Relaxed surfaces of V5S8 (P3m1)

Miller indices refer to the conventional cell with roughly a = 6.8 Å, c = 5.8 Å. A slab's termination, or an adsorbate's site, needn't be the most stable one. Unless it was free, the lattice is the bulk crystal's, which may come from another functional.

A (20-21) slab (48 S and 30 V atoms, net moment 1.8 μB), relaxed in r2SCAN with the first 26 atoms held:
78
Lattice="6.7241 0 0 3.362 12.9236 0 0 0 29.2177" pbc="T T F"
V 6.724 10.262 12.479
S 1.688 1.628 13.561
S 5.036 1.628 13.561
S 6.724 8.095 13.55
S 3.362 8.167 13.595
V 1.813 6.436 13.724
V 4.911 6.436 13.724
V 6.724 12.891 13.806
V 3.362 12.795 13.928
S 3.362 4.673 13.999
S 5.037 11.13 14.008
S 8.411 11.13 14.008
S 6.724 4.937 14.14
V 3.362 2.488 15.078
S 3.362 0.322 16.15
S 6.724 0.393 16.195
S 5.036 6.778 16.16
S 8.412 6.778 16.16
V 4.911 11.586 16.323
V 8.537 11.586 16.323
V 3.362 5.118 16.405
V 6.724 5.021 16.527
S 1.675 3.356 16.607
S 5.049 3.356 16.607
S 3.362 9.823 16.598
S 6.724 10.087 16.739
S 3.362 10.395 7.94
S 6.724 10.365 7.892
S 1.612 4.121 8.287
S 5.113 4.121 8.287
S 1.694 0.892 8.654
S 5.03 0.892 8.654
S 6.724 7.276 8.744
S 3.362 7.455 8.808
V 5.163 9.022 8.824
V 8.285 9.022 8.824
V 6.724 2.537 8.89
V 3.362 2.684 8.908
V 3.362 12.303 9.185
V 6.724 5.141 9.843
S 5.016 9.481 11.01
S 8.433 9.481 11.01
S 6.724 2.985 11.051
S 3.362 3.074 11.08
V 1.837 1.302 11.162
V 4.887 1.302 11.162
V 6.724 7.752 11.161
V 3.362 7.667 11.254
S 6.724 12.431 11.348
S 1.684 5.991 11.391
S 5.04 5.991 11.391
S 3.362 12.671 11.468
V 3.362 7.633 17.67
S 3.362 5.494 18.78
S 6.724 5.484 18.8
S 5.017 11.944 18.788
S 8.432 11.944 18.788
V 1.654 3.825 18.947
V 5.07 3.825 18.947
S 3.362 2.076 19.039
V 3.362 10.255 19.021
S 6.724 2.049 19.094
V 6.724 10.26 19.114
S 5.077 8.482 19.192
S 8.371 8.482 19.192
V 3.362 12.792 20.347
V 3.362 2.306 21.174
V 6.724 2.57 21.237
S 1.741 4.068 21.36
S 4.983 4.068 21.36
V 5.129 8.928 21.37
V 8.319 8.928 21.37
S 3.362 10.619 21.435
S 6.724 10.654 21.426
S 1.59 0.945 21.911
S 5.134 0.945 21.911
S 3.362 7.719 22.191
S 6.724 7.592 22.253

A (10-11) slab (48 S and 30 V atoms), relaxed in r2SCAN with the first 26 atoms held:
78
Lattice="6.7241 0 0 0 16.3936 0 0 0 25.4743" pbc="T T F"
S 3.362 2.307 11.378
S 0 10.504 11.378
S 0 2.513 11.596
S 3.362 10.71 11.596
V 1.813 4.067 11.677
V 4.911 4.067 11.677
V 0 8.09 11.709
V 1.549 12.263 11.677
V 5.175 12.263 11.677
V 3.362 16.286 11.709
S 0 5.695 12.039
S 3.362 13.892 12.039
S 3.362 5.749 12.104
S 0 13.945 12.104
S 1.675 0.231 13.435
S 5.049 0.231 13.435
S 1.687 8.428 13.435
S 5.037 8.428 13.435
V 3.362 1.966 13.802
V 0 10.163 13.802
V 0 1.836 13.887
V 3.362 10.033 13.887
S 1.688 3.618 14.096
S 5.036 3.618 14.096
S 1.674 11.815 14.096
S 5.05 11.815 14.096
S 3.362 1.317 7.142
S 0 9.514 7.142
S 0 6.233 7.22
S 3.362 14.429 7.22
S 3.362 6.546 7.294
S 0 14.742 7.294
S 0 1.501 7.493
S 3.362 9.698 7.493
V 1.568 8.018 7.755
V 5.156 8.018 7.755
V 1.794 16.215 7.755
V 4.93 16.215 7.755
V 0 3.827 7.923
V 3.362 12.023 7.923
S 1.723 4.3 9.33
S 5.001 4.3 9.33
S 1.639 12.497 9.33
S 5.085 12.497 9.33
V 3.362 6.015 9.727
V 0 6.089 9.676
V 0 14.212 9.727
V 3.362 14.285 9.676
S 1.685 7.792 10.008
S 5.039 7.792 10.008
S 1.677 15.989 10.008
S 5.047 15.989 10.008
S 0 6.448 15.325
S 3.362 14.645 15.325
S 3.362 6.4 15.365
S 0 14.597 15.365
V 3.362 3.939 15.841
V 1.714 8.134 15.799
V 5.01 8.134 15.799
V 0 12.136 15.841
V 1.648 16.33 15.799
V 5.076 16.33 15.799
S 0 1.566 16.193
S 3.362 1.565 16.173
S 0 9.762 16.173
S 3.362 9.763 16.193
V 0 5.978 17.418
V 3.362 14.175 17.418
V 3.362 6.202 17.563
V 0 14.399 17.563
S 1.768 4.452 17.674
S 4.956 4.452 17.674
S 1.594 12.649 17.674
S 5.13 12.649 17.674
S 1.62 7.585 18.161
S 5.104 7.585 18.161
S 1.742 15.782 18.161
S 4.982 15.782 18.161
